Relaxed point defects in Cd2Sn2SbAs3 (C2)

Each is one defect in a periodic cell, named by the atoms that it adds and removes. Nearby atoms may have rearranged, and its site needn't be the most stable one. Unless it was free, the lattice is the bulk crystal's, which may come from another functional.

One Cd vacancy (As18Cd11Sb6Sn12), relaxed in r2SCAN+rVV10:
47
Lattice="4.023 -9.3036 5.574 4.023 9.3036 5.574 -13.6418 0 0.0054" pbc="T T T"
Cd -2.132 0.092 0.882
As -4.121 -1.633 1.429
As -10.976 1.466 1.448
Sn 0.629 -3.253 2.199
Sn -6.182 -0.154 2.173
Sn 0.562 2.89 2.19
As -8.277 -1.63 2.822
As -1.35 1.318 3.099
Sn -10.414 -0.186 3.448
Sn -3.415 2.924 3.374
Sn -3.402 -3.143 3.492
As 1.002 -1.493 4.143
As 1.321 4.532 4.136
As -5.455 -4.696 4.168
As -5.478 1.451 4.159
Cd -0.628 -6.16 4.823
Cd -7.455 3.118 4.803
Cd -0.64 6.203 4.826
Cd -7.472 -3.109 4.87
Sb -2.327 -1.346 5.443
Sb -2.79 -7.797 5.575
Sb 3.978 -4.702 5.601
Sb 3.996 1.514 5.554
Sb -2.809 4.588 5.567
Sb 3.989 7.695 5.593
Cd 1.811 -2.987 6.188
Cd -4.973 -6.202 6.316
Cd -4.739 -0.049 6.265
Cd 1.704 2.974 6.306
Cd -4.964 6.2 6.323
As -0.282 1.247 6.813
As -0.079 -4.713 6.998
As -6.829 -1.612 6.986
As -6.947 4.554 7.002
Sn -2.107 -3.132 7.65
Sn 4.733 -0.119 7.724
Sn -2.057 2.966 7.738
As -4.157 -4.674 8.319
As 2.644 -1.616 8.328
As 2.553 4.536 8.309
As -4.159 1.493 8.364
Sn 0.563 -0.088 8.936
Sn -6.261 -3.245 8.99
Sn -6.248 2.961 8.991
As -1.437 -1.637 9.727
As 5.374 1.455 9.761
Cd -3.437 -0.013 10.424

Ge in place of one As atom (As17Cd12GeSb6Sn12, charge +1), relaxed in r2SCAN+rVV10:
48
Lattice="4.023 -9.3036 5.574 4.023 9.3036 5.574 -5.5958 0 11.1533" pbc="T T T"
Sn 1.002 2.783 2.571
As 1.343 -1.612 4.137
As 1.434 4.684 4.278
Cd -0.586 0.178 4.578
Sb 3.791 -5.141 5.935
Cd 1.852 -3.103 6.305
Cd 1.888 3.126 6.399
As -0.124 1.475 6.919
Sn 4.693 -0.142 7.681
Ge 2.589 -7.527 7.793
Sn 4.669 6.026 7.782
As 2.655 -1.638 8.324
As 2.588 4.578 8.457
Sn 0.565 -6.274 8.94
Sn 0.593 -0.14 8.908
Sn 0.508 6.075 9.031
As -1.443 -1.574 9.717
As 5.306 1.419 9.683
As -1.549 4.53 9.736
Cd 3.32 -3.109 10.415
Cd -3.38 0.08 10.475
Cd 3.379 3.088 10.484
Sb 1.243 7.865 11.043
Sb 1.167 -4.702 11.155
Sb 1.263 1.394 11.153
Cd 5.88 -0.155 11.738
Cd -0.781 3.132 11.833
Cd -0.969 -3.056 11.882
As 3.898 -1.668 12.593
As 3.847 4.649 12.569
As -2.665 1.426 12.652
Sn 1.864 -6.364 13.286
Sn 1.887 6.217 13.257
Sn 1.877 -0.191 13.375
As -0.174 -7.878 13.941
As -0.112 4.64 13.885
As -0.123 -1.791 14.044
Sn -2.234 -6.424 14.602
Sn -2.113 -0.23 14.612
Sn -2.135 6.111 14.574
As 2.532 1.531 15.267
Cd 0.578 3.191 15.996
Cd 0.402 -3.316 16.18
Sb -1.566 1.521 16.712
Sb -1.462 7.693 16.759
Cd 3.043 0.042 17.397
As 1.121 -1.682 18.13
As 1.131 4.561 18.239

Ge in place of one As atom (As35Cd24GeSb12Sn24, charge -1), loosely relaxed in r2SCAN+rVV10:
96
Lattice="1.2251 9.3036 11.1506 -1.2251 9.3036 -11.1506 -13.6418 6.2024 0.0054" pbc="T T T"
As -2.625 10.754 -8.399
As -9.445 13.872 -8.359
Sn -4.658 12.253 -7.734
Sn -11.496 15.39 -7.744
As -6.708 10.77 -7.01
As -13.527 13.882 -7.004
Cd -1.86 9.33 -6.317
Cd -8.681 12.405 -6.303
Sb -4.007 7.702 -5.574
Sb -10.841 10.795 -5.565
Sb -4.028 13.91 -5.582
Sb -10.852 17.001 -5.555
Cd -6.178 9.306 -4.848
Cd -13.004 12.413 -4.84
Cd -6.196 15.5 -4.849
Cd -13.011 18.625 -4.849
As -1.328 4.559 -4.154
As -8.147 7.67 -4.137
As -1.314 10.758 -4.13
As -8.151 13.85 -4.126
Sn -3.361 6.06 -3.414
Sn -10.191 9.159 -3.401
Sn -3.359 12.263 -3.431
Sn -10.188 15.354 -3.417
As -5.409 10.763 -2.785
As -12.245 13.865 -2.77
As -5.425 16.975 -2.794
As -12.227 20.062 -2.766
Sn -0.652 2.973 -2.159
Sn -7.479 6.067 -2.157
Sn -0.67 9.151 -2.157
Sn -7.478 12.244 -2.157
Sn -0.649 15.358 -2.175
Sn -7.487 18.468 -2.17
As -2.693 7.644 -1.42
As -9.522 10.761 -1.418
As -2.686 13.861 -1.442
As -9.513 16.964 -1.436
Cd -4.659 3.114 -0.723
Cd -11.477 6.202 -0.733
Cd -4.655 9.296 -0.728
Cd -11.496 12.402 -0.699
Cd -4.658 15.5 -0.742
Cd -11.476 18.603 -0.71
Sb -6.824 7.7 0.004
Sb -13.627 10.757 0.019
Sb -6.818 13.899 -0.009
Sb -13.629 16.987 0.004
Sb -6.816 20.099 -0.004
Sb -13.64 23.199 -0.003
Cd -2.131 6.179 0.732
Cd -2.145 12.399 0.721
Cd -8.978 15.509 0.729
Cd -2.172 18.596 0.709
Cd -8.981 21.712 0.73
Cd -8.992 9.302 0.756
As -4.12 4.562 1.447
As -10.975 7.663 1.426
As -4.126 10.78 1.421
As -4.136 16.956 1.429
As -10.918 13.86 1.453
As -10.944 20.068 1.454
Sn -6.161 6.061 2.161
Sn -12.976 9.193 2.238
Sn -6.165 12.263 2.154
Sn -12.974 15.334 2.153
Sn -6.16 18.47 2.165
Sn -12.98 21.576 2.171
As -1.408 7.664 2.792
As -8.214 10.792 2.79
As -1.393 13.87 2.782
As -8.213 16.97 2.791
Sn -3.458 9.168 3.389
Sn -10.335 12.201 3.436
Sn -3.448 15.369 3.418
Sn -10.276 18.458 3.429
As -5.489 7.669 4.141
As -5.484 13.869 4.134
As -12.309 16.947 4.138
Ge -12.357 10.761 4.232
Cd -0.614 6.2 4.832
Cd -7.473 9.304 4.835
Cd -0.631 12.394 4.837
Cd -7.454 15.505 4.853
Sb -9.601 13.888 5.542
Sb -2.799 10.79 5.567
Cd -4.963 12.402 6.3
Cd -11.766 15.474 6.298
As -0.119 7.662 7.006
As -6.937 10.766 7.003
Sn -2.138 9.167 7.742
Sn -8.975 12.276 7.72
As -4.198 13.87 8.36
As -11.026 16.962 8.354
As -1.469 10.779 9.713
As -8.285 13.862 9.71

Ge in place of one As atom (As35Cd24GeSb12Sn24, atomic moments summing to 0.5 μB), relaxed in r2SCAN+rVV10:
96
Lattice="1.2251 9.3036 11.1506 -1.2251 9.3036 -11.1506 -13.6418 6.2024 0.0054" pbc="T T T"
As -2.629 10.744 -8.406
As -9.445 13.878 -8.364
Sn -4.673 12.239 -7.756
Sn -11.514 15.379 -7.766
As -6.717 10.762 -7.015
As -13.535 13.873 -7.009
Cd -1.87 9.313 -6.33
Cd -8.685 12.403 -6.313
Sb -4.015 7.691 -5.579
Sb -10.84 10.795 -5.571
Sb -4.024 13.877 -5.589
Sb -10.867 17.03 -5.603
Cd -6.178 9.301 -4.855
Cd -13.007 12.405 -4.851
Cd -6.182 15.505 -4.852
Cd -13.044 18.616 -4.783
As -1.329 4.562 -4.152
As -8.156 13.871 -4.153
As -8.145 7.671 -4.143
As -1.338 10.737 -4.137
Sn -3.365 6.054 -3.416
Sn -10.185 9.159 -3.408
Sn -3.366 12.256 -3.413
Sn -10.2 15.378 -3.422
As -5.427 10.77 -2.794
As -12.242 13.866 -2.786
As -5.418 16.975 -2.799
As -12.224 20.085 -2.764
Sn -0.659 2.963 -2.169
Sn -7.484 6.065 -2.168
Sn -0.669 9.141 -2.153
Sn -7.492 12.259 -2.166
Sn -0.658 15.362 -2.158
Sn -7.479 18.471 -2.176
As -2.707 7.65 -1.422
As -9.52 10.764 -1.428
As -2.694 13.862 -1.439
As -9.508 16.968 -1.443
Cd -11.481 6.192 -0.752
Cd -4.664 3.113 -0.731
Cd -4.668 9.302 -0.733
Cd -11.49 12.402 -0.711
Cd -4.664 15.499 -0.745
Cd -11.47 18.601 -0.71
Sb -6.83 7.698 -0.002
Sb -13.63 10.767 0.011
Sb -0.002 10.796 -0.007
Sb -6.815 13.891 -0.01
Sb -6.818 20.101 -0.008
Sb -13.64 23.201 0.002
Cd -2.14 6.18 0.726
Cd -8.99 9.309 0.745
Cd -2.163 12.404 0.725
Cd -8.969 15.51 0.724
Cd -2.181 18.588 0.703
Cd -8.98 21.712 0.724
As -4.121 4.561 1.433
As -10.959 7.652 1.396
As -4.118 10.755 1.427
As -10.924 13.875 1.429
As -4.138 16.951 1.422
As -10.94 20.071 1.442
Sn -6.16 6.059 2.154
Sn -12.971 9.153 2.204
Sn -6.153 12.26 2.159
Sn -12.96 15.362 2.155
Sn -6.16 18.465 2.153
Sn -12.98 21.57 2.164
As -1.363 7.644 2.788
As -8.216 10.794 2.78
As -1.394 13.872 2.78
As -8.215 16.976 2.783
Sn -3.444 9.146 3.408
Sn -10.322 12.235 3.412
Sn -3.453 15.364 3.406
Sn -10.275 18.463 3.417
As -5.491 7.659 4.138
As -5.485 13.867 4.136
As -12.309 16.964 4.143
Ge -12.333 10.733 4.203
Cd -7.458 9.318 4.824
Cd -0.633 12.406 4.837
Cd -7.447 15.515 4.845
Cd -0.638 6.206 4.896
Sb -9.6 13.9 5.541
Sb -2.794 10.794 5.564
Cd -4.962 12.406 6.298
Cd -11.758 15.491 6.299
As -0.1 7.679 7.027
As -6.925 10.762 6.995
Sn -2.142 9.178 7.742
Sn -8.955 12.279 7.715
As -4.202 13.872 8.357
As -11.022 16.972 8.353
As -1.473 10.778 9.717
As -8.285 13.861 9.708

One interstitial H atom (As18Cd12HSb6Sn12, charge +1), loosely relaxed in r2SCAN+rVV10:
49
Lattice="4.023 -9.3036 5.574 4.023 9.3036 5.574 -5.5958 0 11.1533" pbc="T T T"
As 1.578 4.296 4.026
As 1.338 -1.694 4.172
Cd -0.634 -0.073 4.861
Sb 4.01 1.465 5.576
Sb 4.021 7.657 5.587
Cd 1.866 -3.168 6.325
Cd 1.838 3.038 6.399
As -0.138 1.409 7.011
Sn 4.697 -6.522 7.604
Sn 4.694 -0.15 7.752
Sn 4.682 6.025 7.755
As 2.625 -1.64 8.347
As 2.634 -7.909 8.375
As 2.611 4.564 8.379
Sn 0.577 -6.401 8.949
Sn 0.554 -0.17 8.994
Sn 0.548 6.014 9.034
H 4.401 -4.016 9.601
As -1.447 -1.698 9.721
As 5.339 1.461 9.719
As -1.484 4.525 9.74
Cd -3.421 -0.078 10.396
Cd 3.352 3.075 10.415
Cd 2.926 -2.772 10.672
Sb 1.181 -4.827 11.172
Sb 1.222 1.448 11.168
Sb 1.218 7.654 11.181
Cd 5.906 -0.003 11.841
Cd -0.929 -3.133 11.89
Cd -0.933 3.063 11.881
As -2.841 1.347 12.555
As 3.922 4.515 12.568
As 3.942 -1.57 12.713
Sn 1.907 6.008 13.319
Sn 1.877 -6.403 13.359
Sn 1.858 -0.122 13.384
As -0.154 4.53 13.93
As -0.188 -7.871 13.96
As -0.163 -1.667 13.951
Sn -2.15 6.087 14.514
Sn -2.238 -6.374 14.561
Sn -2.228 -0.21 14.588
As 2.549 1.483 15.335
Cd 0.587 -3.132 16.001
Cd 0.569 3.107 16.028
Sb -1.566 -4.75 16.724
Cd 3.104 -0.008 17.459
As 1.117 -1.641 18.135
As 1.119 4.549 18.174

One interstitial H atom (As18Cd12HSb6Sn12, charge -1), loosely relaxed in r2SCAN+rVV10:
49
Lattice="4.023 -9.3036 5.574 4.023 9.3036 5.574 -5.5958 0 11.1533" pbc="T T T"
As 1.367 -1.679 4.119
As 1.309 4.538 4.141
Cd -0.456 0.115 4.802
Cd 1.851 -3.143 6.295
Cd 1.838 3.053 6.306
As -0.163 1.504 7.015
Sn 4.684 -6.334 7.698
Sn 4.695 6.036 7.704
Sn 4.642 -0.134 7.764
As 2.631 -7.833 8.307
As 2.595 4.604 8.327
As 2.612 -1.669 8.351
Sn 0.55 -0.161 8.895
Sn 0.576 -6.362 9.011
Sn 0.673 6.224 9.058
As -1.468 -1.639 9.721
As 5.279 1.494 9.732
Cd -3.494 -0.001 10.294
Cd 3.302 -3.162 10.42
Cd 3.326 3.171 10.418
As -1.266 5.084 10.419
Sb 1.218 1.459 11.076
Sb 1.277 -4.87 11.24
Sb 1.414 7.864 11.188
H -0.794 6.032 11.556
Cd -0.86 -3.195 11.789
Cd 5.872 -0.013 11.839
Cd -0.909 2.976 12.002
As -2.958 1.405 12.533
As 3.912 -1.658 12.553
As 3.895 4.553 12.604
Sn 1.892 -0.137 13.264
Sn 1.879 6.079 13.306
Sn 1.939 -6.234 13.658
As -0.196 -7.856 13.806
As -0.185 -1.622 13.828
As -0.147 4.556 14.007
Sn -2.235 -6.445 14.542
Sn -2.233 -0.164 14.526
Sn -2.255 6.022 14.555
As 2.555 1.428 15.271
Cd 0.427 -2.998 15.951
Cd 0.62 3.083 16.046
Sb -1.601 -4.746 16.662
Sb -1.573 1.471 16.705
Sb -1.583 7.676 16.701
Cd 3.061 -0.104 17.407
As 1.035 -1.649 18.177
As 1.15 4.543 18.184

One interstitial H atom (As18Cd12HSb6Sn12, atomic moments summing to 0.6 μB), loosely relaxed in r2SCAN+rVV10:
49
Lattice="4.023 -9.3036 5.574 4.023 9.3036 5.574 -5.5958 0 11.1533" pbc="T T T"
As 1.34 -1.642 4.135
As 1.324 4.539 4.13
Cd -0.509 0.141 4.832
Sb 3.997 7.668 5.552
Cd 1.861 -3.131 6.274
Cd 1.869 3.092 6.303
As -0.092 1.5 7.071
Sn 4.68 -6.345 7.709
Sn 4.7 6.058 7.714
Sn 4.638 -0.119 7.767
As 2.623 -7.841 8.315
As 2.62 -1.672 8.344
As 2.627 4.604 8.343
Sn 0.574 -6.377 9.022
Sn 0.565 -0.193 8.963
Sn 0.708 6.236 9.012
As -1.474 -1.656 9.729
As 5.279 1.507 9.734
As -1.268 4.988 10.214
Cd 3.359 -3.139 10.406
Cd -3.484 -0.038 10.366
Cd 3.327 3.176 10.444
Sb 1.229 1.464 11.104
Sb 1.281 -4.787 11.212
Sb 1.395 7.832 11.202
H -0.898 5.914 11.404
Cd -0.878 -3.171 11.819
Cd 5.868 -0.004 11.825
Cd -0.902 2.99 11.98
As 3.909 -1.633 12.549
As -2.946 1.425 12.546
As 3.921 4.559 12.623
Sn 1.887 -0.137 13.286
Sn 1.884 6.056 13.317
Sn 1.868 -6.36 13.482
As -0.234 -7.891 13.893
As -0.191 -1.618 13.857
As -0.147 4.543 13.997
Sn -2.239 -0.154 14.534
Sn -2.259 -6.397 14.564
Sn -2.241 6.023 14.552
As 2.544 1.439 15.288
Cd 0.461 -2.977 15.971
Cd 0.601 3.089 16.056
Sb -1.568 -4.732 16.688
Sb -1.582 1.474 16.709
Cd 3.07 -0.084 17.403
As 1.054 -1.619 18.196
As 1.145 4.559 18.182

One interstitial S atom (As18Cd12SSb6Sn12, charge -2), relaxed in r2SCAN+rVV10:
49
Lattice="4.023 -9.3036 5.574 4.023 9.3036 5.574 -5.5958 0 11.1533" pbc="T T T"
As 1.249 -1.726 4.169
As 1.223 4.593 4.313
Cd -0.728 -0.043 4.776
Sb 3.909 -4.738 5.472
Sb 3.961 1.482 5.498
Cd 1.859 -3.129 6.318
Cd 1.818 3.065 6.355
As -0.13 1.39 6.958
Sn 4.828 -6.236 7.721
Sn 4.624 -0.056 7.718
Sn 4.682 6.064 7.673
As 2.687 -7.789 8.332
As 2.61 -1.616 8.345
As 2.66 4.582 8.347
Sn 0.599 6.081 8.893
Sn 0.587 -6.41 8.969
Sn 0.577 -0.12 8.985
As -1.339 4.54 9.625
As -1.457 -1.567 9.742
As 5.278 1.493 9.715
Cd 3.399 3.196 10.449
Cd 3.286 -3.068 10.46
Cd -3.48 0.018 10.49
Sb 1.149 -4.738 11.117
Sb 1.281 1.506 11.141
Sb 1.186 7.636 11.167
Cd -0.971 -3.094 11.864
Cd 5.94 0.063 11.862
Cd -0.81 3.099 11.988
S -2.862 4.555 12.45
As 3.946 -1.564 12.541
As 3.942 4.565 12.631
As -2.83 1.327 12.682
Sn 1.923 -6.334 13.266
Sn 1.878 -0.156 13.312
Sn 1.957 6.078 13.381
As -0.153 -7.772 13.99
As -0.137 -1.699 13.957
As -0.038 4.633 14.069
Sn -2.321 -6.351 14.512
Sn -2.328 5.971 14.463
Sn -2.275 -0.311 14.592
As 2.593 1.404 15.305
Cd 0.637 -3.121 16.038
Cd 0.624 3.021 15.989
Sb -1.614 7.669 16.657
Cd 3.122 0.051 17.535
As 1.094 4.544 18.097
As 1.078 -1.461 18.188

One interstitial S atom (As18Cd12SSb6Sn12, charge -1, atomic moments summing to 0.6 μB), loosely relaxed in r2SCAN+rVV10:
49
Lattice="4.023 -9.3036 5.574 4.023 9.3036 5.574 -5.5958 0 11.1533" pbc="T T T"
As 1.862 4.063 3.963
As 1.398 -1.629 4.156
Cd -0.621 -0.029 4.783
Sb 3.912 7.632 5.547
Sb 4.071 -4.728 5.675
Cd 1.958 -3.015 6.367
Cd 1.81 3.082 6.456
As 0.037 -4.738 6.902
As -0.246 1.538 6.933
Sn 4.868 -6.651 7.564
Sn 4.655 -0.136 7.671
Sn 4.666 6.101 7.747
As 2.682 -7.9 8.279
As 2.482 -1.44 8.395
As 2.593 4.64 8.396
Sn 0.662 -6.344 8.886
S 4.449 -3.631 8.867
Sn 0.427 0 8.928
Sn 0.523 6.099 9.018
As -1.48 -1.65 9.633
As 5.348 1.503 9.622
As -1.499 4.591 9.725
Cd -3.557 -0.163 10.255
Cd 3.394 3.089 10.381
Cd 2.923 -2.877 10.666
Sb 1.231 1.507 11.135
Sb 0.985 -4.741 11.156
Sb 1.235 7.722 11.165
Cd 5.824 0.043 11.766
Cd -1.061 -2.981 11.888
Cd -0.902 3.117 11.86
As -2.724 1.237 12.343
As 3.888 -1.55 12.656
Sn 2.033 6.022 13.218
Sn 1.791 -6.281 13.317
Sn 1.843 -0.09 13.349
As -0.226 -7.799 13.922
As 0.037 4.541 13.865
As -0.157 -1.646 13.971
Sn -2.198 -0.126 14.521
Sn -2.047 6.003 14.451
Sn -2.225 -6.262 14.592
As 2.615 1.528 15.261
Cd 0.633 3.126 15.996
Cd 0.588 -3.074 16.068
Sb -1.594 1.568 16.669
Cd 3.09 0.066 17.4
As 1.175 -1.57 18.156
As 1.074 4.604 18.157

One interstitial S atom (As36Cd24SSb12Sn24), relaxed in r2SCAN+rVV10:
97
Lattice="1.2251 9.3036 11.1506 -1.2251 9.3036 -11.1506 -13.6418 6.2024 0.0054" pbc="T T T"
As -2.908 10.935 -8.257
As -9.268 13.701 -8.28
Sn -11.299 15.213 -7.76
Sn -4.96 12.312 -7.603
As -13.5 13.922 -7.051
As -6.837 10.65 -6.907
Cd -1.812 9.407 -6.396
Cd -8.73 12.305 -6.127
Sb -3.921 7.699 -5.597
Sb -10.873 16.986 -5.635
Sb -10.948 10.771 -5.524
Sb -4.058 13.943 -5.529
Cd -13.067 12.47 -4.867
Cd -6.105 9.219 -4.797
Cd -6.198 15.568 -4.815
Cd -13.032 18.568 -4.823
As -1.305 4.552 -4.111
As -8.15 7.659 -4.128
As -1.367 10.764 -4.14
As -8.162 13.919 -4.113
Sn -3.353 6.05 -3.423
Sn -10.189 9.153 -3.392
Sn -3.39 12.273 -3.4
Sn -10.213 15.417 -3.422
As -5.458 10.797 -2.782
As -12.257 13.901 -2.804
As -12.23 20.055 -2.8
As -5.409 16.986 -2.749
Sn -7.476 6.053 -2.165
Sn -0.68 9.176 -2.159
Sn -0.651 2.961 -2.103
Sn -7.49 12.318 -2.146
Sn -0.644 15.348 -2.145
Sn -7.469 18.464 -2.142
As -2.765 7.727 -1.473
As -9.531 10.815 -1.45
As -2.692 13.866 -1.43
As -9.52 16.986 -1.426
Cd -11.366 5.938 -0.94
Cd -4.676 3.124 -0.711
Cd -4.7 9.37 -0.714
Cd -11.464 12.475 -0.74
Cd -4.648 15.508 -0.704
Cd -11.49 18.622 -0.719
Sb -0.086 4.782 -0.067
Sb -6.826 7.691 0.002
Sb -0.016 10.813 0.003
Sb -6.818 13.92 0.034
Sb -0.018 17.032 -0.009
Sb -6.806 20.086 0.024
Cd -2.277 6.306 0.705
Cd -8.901 9.456 0.717
Cd -2.176 12.422 0.74
Cd -8.991 15.528 0.731
Cd -2.156 18.691 0.793
Cd -8.965 21.667 0.799
As -10.367 7.284 1.18
As -10.965 13.904 1.444
As -4.098 16.968 1.446
As -10.967 20.068 1.447
As -4.147 4.56 1.46
As -4.142 10.788 1.461
S -12.558 7.427 1.593
Sn -6.158 6.049 2.153
Sn -6.176 12.284 2.199
Sn -13.011 15.387 2.177
Sn -6.162 18.432 2.172
Sn -12.991 21.597 2.157
Sn 0.194 3.352 2.286
As -1.421 7.684 2.79
As -8.246 10.818 2.841
As -1.391 13.883 2.79
As -8.236 16.972 2.799
Sn -3.466 9.181 3.433
Sn -10.305 12.327 3.432
Sn -3.453 15.365 3.425
Sn -10.291 18.466 3.423
As -5.48 7.651 4.128
As -5.491 13.881 4.178
As -12.317 16.965 4.164
As -12.331 10.86 4.252
Cd -7.454 9.24 4.816
Cd -0.677 6.286 4.901
Cd -0.623 12.43 4.853
Cd -7.47 15.511 4.857
Sb -2.772 10.802 5.596
Sb -9.623 13.917 5.614
Cd -4.947 12.394 6.321
Cd -11.787 15.536 6.345
As -6.867 10.683 6.957
As -0.1 7.689 7.06
Sn -8.906 12.158 7.657
Sn -2.134 9.182 7.778
As -4.188 13.88 8.367
As -11.003 16.97 8.421
As -8.152 13.669 9.648
As -1.477 10.792 9.752

One interstitial Ag atom (AgAs18Cd12Sb6Sn12, charge -1), relaxed in r2SCAN+rVV10:
49
Lattice="4.023 -9.3036 5.574 4.023 9.3036 5.574 -5.5958 0 11.1533" pbc="T T T"
As 1.362 -1.625 4.165
Cd -0.663 -0.074 4.969
Cd 2.26 -3.011 6.237
Cd 1.852 3.116 6.322
As 0.454 -4.867 6.838
As -0.134 1.52 7.025
Sn 4.725 -0.04 7.701
Sn 4.665 6.106 7.729
Sn 4.566 -6.447 7.815
As 2.627 -8.081 8.363
As 2.622 -1.48 8.353
As 2.625 4.61 8.361
Sn 0.693 -6.439 8.908
Sn 0.513 -0.051 9.016
Sn 0.584 6.107 8.986
As -1.508 -1.618 9.567
As 5.383 1.527 9.694
As -1.428 4.603 9.716
As 4.794 -4.874 9.885
Cd 3.402 3.121 10.401
Cd 2.995 -3.001 10.471
Cd -3.503 0.054 10.516
Sb 0.953 -4.753 11.134
Sb 1.203 1.584 11.175
Sb 1.31 7.511 11.305
Cd -1.095 -2.934 11.834
Cd 5.912 -0.061 11.754
Cd -0.936 3.226 11.98
As 3.892 -1.621 12.552
As -2.906 1.512 12.635
Sn 1.858 -6.275 13.302
Sn 1.877 -0.11 13.288
Sn 2.296 5.631 13.314
As -0.175 -7.81 13.934
As -0.169 -1.614 13.938
As -0.191 4.812 13.943
Ag -0.176 7.512 13.93
Sn -2.2 -6.272 14.575
Sn -2.22 -0.114 14.583
Sn -2.663 5.652 14.564
As 2.564 1.528 15.231
Cd 0.6 3.242 15.899
Cd 0.76 -2.939 16.037
Sb -1.667 7.517 16.572
Sb -1.286 -4.757 16.746
Sb -1.544 1.593 16.689
Cd 3.152 0.06 17.346
As 1.092 4.61 18.163
As 1.149 -1.608 18.302

One interstitial Ag atom (AgAs36Cd24Sb12Sn24, charge +1), relaxed in r2SCAN+rVV10:
97
Lattice="1.2251 9.3036 11.1506 -1.2251 9.3036 -11.1506 -13.6418 6.2024 0.0054" pbc="T T T"
As -2.623 10.762 -8.36
As -9.439 13.867 -8.361
Sn -4.684 12.25 -7.737
Sn -11.499 15.352 -7.736
As -6.718 10.754 -7.009
As -13.53 13.858 -7.002
Cd -1.85 9.301 -6.307
Cd -8.681 12.391 -6.314
Sb -4.003 7.691 -5.566
Sb -10.847 10.782 -5.59
Sb -4.026 13.887 -5.577
Sb -10.866 16.986 -5.566
Cd -6.173 9.293 -4.862
Cd -6.174 15.507 -4.854
Cd -13.004 12.394 -4.844
Cd -13.01 18.602 -4.816
As -8.146 13.879 -4.171
As -1.325 4.56 -4.136
As -8.127 7.649 -4.141
As -1.317 10.749 -4.141
Sn -10.218 9.086 -3.476
Sn -3.361 6.052 -3.404
Sn -3.344 12.257 -3.424
Sn -10.181 15.359 -3.407
As -5.381 10.742 -2.805
As -12.238 13.869 -2.791
As -5.426 16.983 -2.805
As -12.237 20.07 -2.772
Sn -0.668 2.959 -2.16
Sn -7.482 6.051 -2.153
Sn -0.663 9.146 -2.163
Sn -7.43 12.252 -2.241
Sn -0.654 15.36 -2.152
Sn -7.483 18.459 -2.145
As -9.495 10.742 -1.525
As -2.688 7.65 -1.425
As -2.687 13.851 -1.43
As -9.506 16.943 -1.421
Cd -4.563 15.592 -0.758
Cd -4.656 3.096 -0.721
Cd -11.477 6.189 -0.715
Cd -4.644 9.296 -0.729
Cd -11.516 12.399 -0.743
Cd -11.464 18.599 -0.724
Sb -0.001 4.583 0.009
Sb -6.799 7.691 -0.001
Sb -6.731 13.89 -0.022
Sb -13.641 17.005 -0.015
Sb -6.813 20.093 0.008
Sb -13.638 23.194 0.015
Cd -2.164 6.193 0.732
Cd -8.979 9.249 0.722
Ag -8.906 12.23 0.695
Cd -2.15 12.41 0.737
Cd -8.986 15.49 0.742
Cd -2.156 18.602 0.732
Cd -8.975 21.697 0.741
As -4.122 4.551 1.439
As -10.953 7.657 1.443
As -4.09 10.739 1.436
As -10.941 20.06 1.43
As -11.005 13.886 1.5
As -4.12 16.965 1.457
Sn -6.158 6.049 2.16
Sn -12.985 9.152 2.174
Sn -6.082 12.253 2.209
Sn -13.06 15.412 2.189
Sn -6.167 18.456 2.166
Sn -12.972 21.558 2.171
As -1.413 7.652 2.798
As -1.386 13.866 2.792
As -8.216 16.955 2.792
As -8.21 10.768 2.858
Sn -3.453 9.152 3.432
Sn -3.434 15.362 3.426
Sn -10.28 18.453 3.398
Sn -10.329 12.275 3.518
As -5.485 7.652 4.135
As -12.344 10.742 4.175
As -5.466 13.874 4.175
As -12.313 16.97 4.164
Cd -7.444 15.505 4.845
Cd -0.65 6.203 4.862
Cd -7.438 9.232 4.929
Cd -0.637 12.411 4.855
Sb -2.789 10.795 5.582
Sb -9.602 13.925 5.63
Cd -4.947 12.397 6.33
Cd -11.803 15.497 6.317
As -0.109 7.65 7.02
As -6.921 10.767 7.029
Sn -2.131 9.165 7.744
Sn -8.957 12.26 7.766
As -4.193 13.87 8.38
As -11.042 16.947 8.383
As -1.467 10.761 9.727
As -8.283 13.861 9.742

One interstitial Cl atom (As18Cd12ClSb6Sn12, charge +1), loosely relaxed in r2SCAN+rVV10:
49
Lattice="4.023 -9.3036 5.574 4.023 9.3036 5.574 -5.5958 0 11.1533" pbc="T T T"
Cl -0.058 -0.236 0.661
As 1.302 -1.626 4.05
Cd -0.644 0.004 4.813
Sb 3.986 -4.689 5.578
Sb 3.977 1.548 5.574
Cd 1.816 -3.046 6.238
Cd 1.819 3.139 6.293
As -0.108 1.469 6.977
Sn 4.598 -6.366 7.706
Sn 4.671 -0.11 7.692
Sn 4.74 5.899 7.749
As 2.646 -1.603 8.29
As 2.567 4.598 8.342
As 2.491 -7.733 8.447
Sn 0.665 -0.074 8.962
Sn 0.541 6.101 9.009
Sn 0.496 -6.207 9.071
As 5.214 -4.762 9.701
As 5.292 1.497 9.675
As -1.459 4.568 9.731
As -1.278 -1.621 9.752
Cd 3.289 -3.071 10.356
Cd -2.966 0.271 10.436
Cd 3.382 3.192 10.416
Sb 1.182 -4.637 11.247
Sb 1.245 1.557 11.159
Sb 1.22 7.736 11.156
Cd -0.846 3.231 11.95
Cd -0.987 -3.085 11.997
Cd 5.424 0.294 11.985
As 3.841 -1.678 12.561
As 3.9 4.626 12.598
As -2.813 1.619 12.679
Sn 1.893 -6.352 13.321
Sn 1.861 -0.108 13.305
Sn 1.903 6.147 13.334
As -0.123 -7.894 13.979
As -0.193 -1.568 13.973
As -0.149 4.676 14.058
Sn -2.452 6.001 14.409
Sn -2.25 -0.101 14.581
Sn -2.173 -6.443 14.661
As 2.557 1.478 15.293
Cd 0.565 -3.125 15.956
Cd 0.603 3.067 16.034
Sb -0.713 7.018 16.297
Cd 3.101 0.032 17.454
As 1.092 -1.591 18.075
As 1.201 4.427 18.247
